Relaxed surfaces of Ba6SnO2 (C2/m)

Miller indices refer to the conventional cell with roughly a = 15.2 Å, b = 5.8 Å, c = 11.4 Å, beta = 128.8°. A slab's termination, or an adsorbate's site, needn't be the most stable one. Unless it was free, the lattice is the bulk crystal's, which may come from another functional.

A (001) slab (12 Ba, 4 O and 2 Sn atoms, net moment 2.2 μB), relaxed in r2SCAN+rVV10:
18
Lattice="5.6369 0 0 -2.8185 7.5652 0 0 0 30.0079" pbc="T T F"
Ba 0 4.563 7.793
Ba 0 0.278 8.817
O 0 2.75 9.431
Ba 2.818 2.757 9.717
Sn 0 6.734 10.619
Ba 0 3.424 11.969
O 2.818 3.342 12.184
Ba 2.818 5.88 12.654
Ba 2.818 1.222 13.506
Ba 2.818 3.937 16.501
Ba 0 6.844 17.354
O 2.818 1.817 17.823
Ba 0 1.735 18.039
Sn 2.818 5.99 19.389
Ba 2.818 2.402 20.291
O 0 2.409 20.577
Ba 0 4.881 21.191
Ba 0 0.596 22.215

A (111) slab (18 Ba, 6 O and 3 Sn atoms, net moment 4.2 μB), relaxed in r2SCAN+rVV10 with the first 9 atoms held:
27
Lattice="8.0732 0 0 -3.7035 11.5369 0 0 0 27.0436" pbc="T T F"
Ba 2.882 3.57 11.857
Ba -0.054 6.057 12.212
Ba -0.057 0.554 13.062
O 2.295 1.547 13.353
Sn 6.105 3.5 13.522
O 1.842 5.452 13.69
Ba 4.195 6.445 13.982
Ba 4.192 0.943 14.832
Ba 1.255 3.43 15.187
Ba 5.304 0.143 7.767
Ba 2.215 2.6 8.097
Ba -1.327 8.864 8.412
O 0.688 9.911 9.235
O 4.119 1.868 9.446
Sn 0.251 0.092 9.518
Ba 6.282 3.086 10.018
Ba 2.673 8.753 10.22
Ba -0.229 11.487 11.144
Ba 0.662 7.049 15.899
Ba -2.24 9.783 16.824
Ba 5.928 3.914 17.026
Sn 3.886 6.907 17.525
O 0.018 5.131 17.598
O -0.254 8.625 17.809
Ba 1.761 9.672 18.632
Ba 1.923 4.399 18.947
Ba -1.167 6.856 19.277

A (11-2) slab (18 Ba, 6 O and 3 Sn atoms, net moment 1.5 μB), relaxed in r2SCAN+rVV10 with the first 13 atoms held:
27
Lattice="8.0732 0 0 2.2003 11.9153 0 0 0 29.411" pbc="T T F"
Ba 4.656 11.393 12.272
O 0.559 1.003 12.746
O 2.075 4.644 12.834
Ba 8.251 6.169 13.308
Ba 4.427 4.441 13.849
Ba 1.146 2.67 14.63
Sn 4.37 1.005 14.706
Ba 9.793 11.256 14.781
Ba 6.513 9.485 15.562
Ba 2.688 7.756 16.103
O 8.865 9.281 16.577
O 8.18 1.007 16.665
Ba 6.283 2.533 17.139
Ba 4.228 4.363 8.137
Ba 8.35 6.559 8.841
O 2.371 5.387 9.395
Ba 1.663 3.285 10.851
Sn 6.322 4.569 10.852
Ba 3.6 6.832 11.111
Ba 6.394 1.178 11.64
Ba 2.345 0.833 17.771
Ba 7.34 7.093 18.3
Sn 4.617 9.356 18.559
Ba 9.276 10.64 18.56
O 8.569 8.538 20.016
Ba 2.59 7.367 20.57
Ba 6.712 9.563 21.274

A (31-3) slab (24 Ba, 8 O and 4 Sn atoms, net moment 3.7 μB), relaxed in r2SCAN+rVV10 with the first 14 atoms held:
36
Lattice="11.3458 0 0 -5.5792 10.6566 0 0 0 29.0224" pbc="T T F"
O 8.943 2.537 12.788
Ba -1.274 7.624 12.802
Sn 4.51 4.058 12.987
Ba 10.293 0.493 13.172
O 0.076 5.58 13.187
Ba 3.068 0.985 13.996
Ba 6.803 1.621 14.39
Ba -1.985 4.296 14.633
Ba 1.75 4.932 15.026
O 4.742 0.338 15.836
Ba 5.871 5.425 15.85
Sn 0.309 1.859 16.035
O 7.221 3.381 16.235
Ba 0.513 8.95 16.22
Ba 0.254 5.715 8.112
Ba 5.649 6.127 8.387
Ba 3.915 9.571 9.054
O 1.545 4.658 9.833
Ba 3.034 2.72 9.905
Sn -2.613 5.999 10.08
O 4.552 7.54 10.123
Ba 7.358 2.939 10.898
Ba 2.421 6.521 11.391
Ba -0.289 3.779 11.478
Ba 6.145 7.228 12.064
Ba 4.439 9.346 16.958
Ba 5.107 2.138 17.544
Ba -3.182 10.053 17.632
Ba 8.806 2.979 18.124
O 6.032 9.034 18.899
Sn 1.852 10.575 18.943
Ba 1.785 3.198 19.117
O 3.274 1.259 19.19
Ba 6.67 7.003 19.968
Ba 4.935 10.447 20.635
Ba 4.564 0.202 20.91

A (011) slab (30 Ba, 10 O and 5 Sn atoms, net moment 7.7 μB), relaxed in r2SCAN+rVV10 with the first 17 atoms held:
45
Lattice="12.3366 0 0 4.0419 12.6542 0 0 0 28.2836" pbc="T T F"
Ba 3.25 7.202 12.413
O 7.501 1.014 12.519
Ba 8.158 9.708 12.621
Ba 13.305 11.822 12.82
Ba 2.248 1.25 13.103
Ba 7.395 3.365 13.302
O 8.052 12.058 13.404
Ba 12.304 5.87 13.51
Sn 11.227 9.278 14.142
Ba 6.109 0.031 14.773
O 14.402 6.497 14.88
Ba 11.018 2.536 14.982
Ba 3.828 4.651 15.181
Ba 9.149 6.733 15.463
Ba 14.296 8.847 15.662
O 10.912 4.887 15.765
Ba 6.868 11.353 15.871
Ba 10.532 11.434 7.808
Ba 4.871 2.778 8.296
Ba 2.404 7.485 8.793
O 6.419 0.961 8.853
Sn 13.419 10.753 9.488
Ba 8.652 1.592 9.858
Ba 4.535 10.554 10.043
Ba 6.315 6.518 10.101
O 4.377 8.073 10.141
Ba 13.382 4.123 10.288
Ba 11.489 8.205 10.766
O 13.43 6.522 10.953
Ba 5.417 0.324 11.223
Sn 4.343 3.839 11.625
Sn 1.733 2.062 16.659
Ba 12.996 5.577 17.061
O 9.024 12.033 17.331
Ba 10.965 10.35 17.518
Ba 5.031 1.778 17.995
O 5.741 10.482 18.142
Ba 5.583 8.001 18.241
Ba 16.139 12.037 18.182
Ba 9.761 4.308 18.426
Sn 9.035 7.802 18.795
O 11.993 4.94 19.43
Ba 7.714 11.07 19.49
Ba 1.205 3.123 19.988
Ba 11.922 7.121 20.476

A (40-1) slab (24 Ba, 8 O and 4 Sn atoms, net moment 1.8 μB), relaxed in r2SCAN+rVV10 with the first 14 atoms held:
36
Lattice="5.6369 0 0 -2.8185 18.2824 0 0 0 29.6375" pbc="T T F"
O 0 18.146 12.858
Ba 0 0.029 12.978
Sn 0 10.375 13.031
Ba 2.818 2.438 13.084
O 0 2.603 13.203
Ba 0 7.078 14.054
Ba 2.818 11.85 14.586
Ba 0 16.807 15.052
Ba 0 3.297 15.584
O 0 7.772 16.434
Sn 0 0 16.607
Ba 2.818 7.937 16.554
Ba 0 10.345 16.659
O 2.818 10.51 16.779
Ba 0 1.395 7.861
Ba 2.818 5.417 8.056
Ba 0 10.989 9.35
Ba 2.818 13.553 9.472
Sn 2.818 2.388 9.609
O 2.818 11.136 9.581
O 0 13.322 9.951
Ba 0 17.346 10.475
Ba 0 4.04 11.073
Ba 2.818 9.255 11.182
Ba 0 13.766 12.31
Ba 2.818 14.891 17.328
Ba 2.818 1.119 18.455
Ba 0 6.335 18.564
Ba 2.818 11.311 19.163
O 2.818 15.335 19.687
Sn 2.818 7.986 20.028
O 0 17.521 20.057
Ba 0 15.104 20.166
Ba 2.818 17.668 20.287
Ba 2.818 4.957 21.581
Ba 0 8.979 21.777

A (40-1) slab (36 Ba, 12 O and 6 Sn atoms, net moment 6.8 μB), relaxed in r2SCAN+rVV10 with the first 14 atoms held:
54
Lattice="5.6369 0 0 -2.8185 18.2824 0 0 0 36.7893" pbc="T T F"
O 0 7.772 16.434
Sn 0 0 16.607
Ba 2.818 7.937 16.554
Ba 0 10.345 16.659
O 2.818 10.51 16.779
Ba 2.818 14.986 17.63
Ba 2.818 1.476 18.162
Ba 0 6.432 18.628
Ba 2.818 11.205 19.159
O 2.818 15.68 20.01
Ba 0 15.845 20.13
Sn 2.818 7.908 20.183
Ba 2.818 18.253 20.235
O 2.818 0.136 20.355
Ba -0.035 1.495 7.93
Ba 2.764 5.51 8.14
Ba 0.051 10.591 9.307
Ba 2.891 13.208 9.31
O 2.696 10.824 9.535
Sn 2.782 2.465 9.702
O -0.156 12.953 9.774
Ba -0.025 17.4 10.471
Ba -0.036 4.125 11.147
Ba 2.832 9.131 11.313
Ba 0.014 13.606 12.067
O -0.013 18.147 12.849
Ba -0.019 0.138 12.876
Sn 0.004 10.326 13.137
Ba 2.795 2.442 13.215
O -0.03 2.7 13.263
Ba 0.017 7.069 14.058
Ba 2.822 11.868 14.637
Ba -0.008 16.793 15
Ba -0.02 3.33 15.666
Ba 2.838 4.578 21.123
Ba 0.008 9.397 21.79
Ba 2.815 14.322 22.152
Ba 2.801 0.839 22.731
O 2.849 5.208 23.526
Ba 0.024 5.466 23.574
Sn -0.004 15.864 23.652
Ba 2.838 7.77 23.913
O 0.013 8.044 23.94
Ba -0.014 12.584 24.722
Ba 2.805 17.06 25.477
Ba 2.854 3.783 25.643
Ba 0.025 8.79 26.318
O 0.156 13.238 27.015
Sn 0.036 5.443 27.087
O 2.941 15.366 27.254
Ba 2.746 12.982 27.48
Ba -0.051 15.6 27.482
Ba 0.054 2.398 28.65
Ba 2.853 6.413 28.859

A (100) slab (12 Ba, 4 O and 2 Sn atoms, net moment 3.6 μB), relaxed in r2SCAN+rVV10 with the first 8 atoms held:
18
Lattice="5.6369 0 0 0 10.9735 0 0 0 27.2964" pbc="T T F"
Sn 2.818 4.663 11.488
Ba 2.818 8.113 11.595
Ba 0 5.551 13.439
O 2.818 1.093 13.858
Ba 0 1.21 14.025
Ba 2.818 3.453 14.909
O 0 3.57 15.076
Ba 2.818 10.085 15.495
Ba 2.818 6.262 8.003
O 0 6.336 8.228
Ba 0 8.667 8.904
O 2.818 8.294 9.202
Ba 0 4.214 9.478
Ba 2.818 1.218 11.344
Sn 0 0.26 17.377
Ba 0 3.682 17.523
Ba 0 7.951 18.092
Ba 2.818 0.62 19.308

A (20-1) slab (12 Ba, 4 O and 2 Sn atoms, net moment 1 μB), relaxed in r2SCAN+rVV10 with the first 8 atoms held:
18
Lattice="5.6369 0 0 -2.8185 8.6788 0 0 0 29.3839" pbc="T T F"
Ba 2.818 7.393 12.333
Sn 2.818 0.699 13.142
Ba 0 2.684 13.951
Ba 0 6.796 15.433
Ba 2.818 2.168 16.46
O 0 2.367 16.501
O 0 8.409 17.316
Ba 2.818 8.609 17.357
Ba 2.818 6.2 7.773
Ba 0 1.546 8.617
O 2.818 1.582 9.151
O 2.818 7.803 9.555
Ba 0 7.968 9.899
Ba 2.818 3.281 10.823
Ba 0 4.076 18.268
Ba 0 8.157 19.904
Sn 0 1.576 20.471
Ba 2.818 3.406 21.437

A (001) slab with H added as an adsorbate (6 Ba, 1 H, 2 O and 1 Sn atoms), relaxed in RPBE with the first 5 atoms held:
10
Lattice="5.6369 0 0 -2.8185 7.5652 0 0 0 21.4676" pbc="T T F"
Ba 0 4.507 6.374
Ba 0 0.11 7.433
O 0 2.643 7.991
Ba 2.818 2.666 8.417
Sn 0 6.763 9.484
Ba 0 3.201 10.602
O 2.818 3.283 10.971
Ba 2.818 5.849 11.565
H 0 1.101 12.455
Ba 2.818 1.345 12.541

A (001) slab with H added as an adsorbate (6 Ba, 1 H, 2 O and 1 Sn atoms), relaxed in RPBE with the first 5 atoms held:
10
Lattice="5.6369 0 0 -2.8185 7.5652 0 0 0 21.4676" pbc="T T F"
Ba 0 4.507 6.374
Ba 0 0.11 7.433
O 0 2.643 7.991
Ba 2.818 2.666 8.417
Sn 0 6.763 9.484
Ba -0.011 3.309 10.637
O 3.068 3.327 10.847
Ba 2.692 5.8 11.596
Ba 2.665 1.726 12.694
H 1.261 3.968 12.932

A (001) slab with OH added as an adsorbate (6 Ba, 1 H, 3 O and 1 Sn atoms), relaxed in RPBE with the first 5 atoms held:
11
Lattice="5.6369 0 0 -2.8185 7.5652 0 0 0 21.4676" pbc="T T F"
Ba 0 4.507 6.374
Ba 0 0.11 7.433
O 0 2.643 7.991
Ba 2.818 2.666 8.417
Sn 0 6.763 9.484
Ba 0 3.201 10.63
O 2.822 3.281 10.96
Ba 2.819 5.843 11.63
Ba 2.82 1.295 12.498
O 0.002 1.115 12.653
H 0.001 1.375 13.595

A (001) slab with OH added as an adsorbate (6 Ba, 1 H, 3 O and 1 Sn atoms), relaxed in RPBE with the first 5 atoms held:
11
Lattice="5.6369 0 0 -2.8185 7.5652 0 0 0 21.4676" pbc="T T F"
Ba 0 4.507 6.374
Ba 0 0.11 7.433
O 0 2.643 7.991
Ba 2.818 2.666 8.417
Sn 0 6.763 9.484
Ba 0.017 3.31 10.633
O 2.57 3.331 10.838
Ba 2.949 5.82 11.621
Ba 2.971 1.791 12.776
O -1.334 4.027 13.059
H -0.778 4.162 13.843
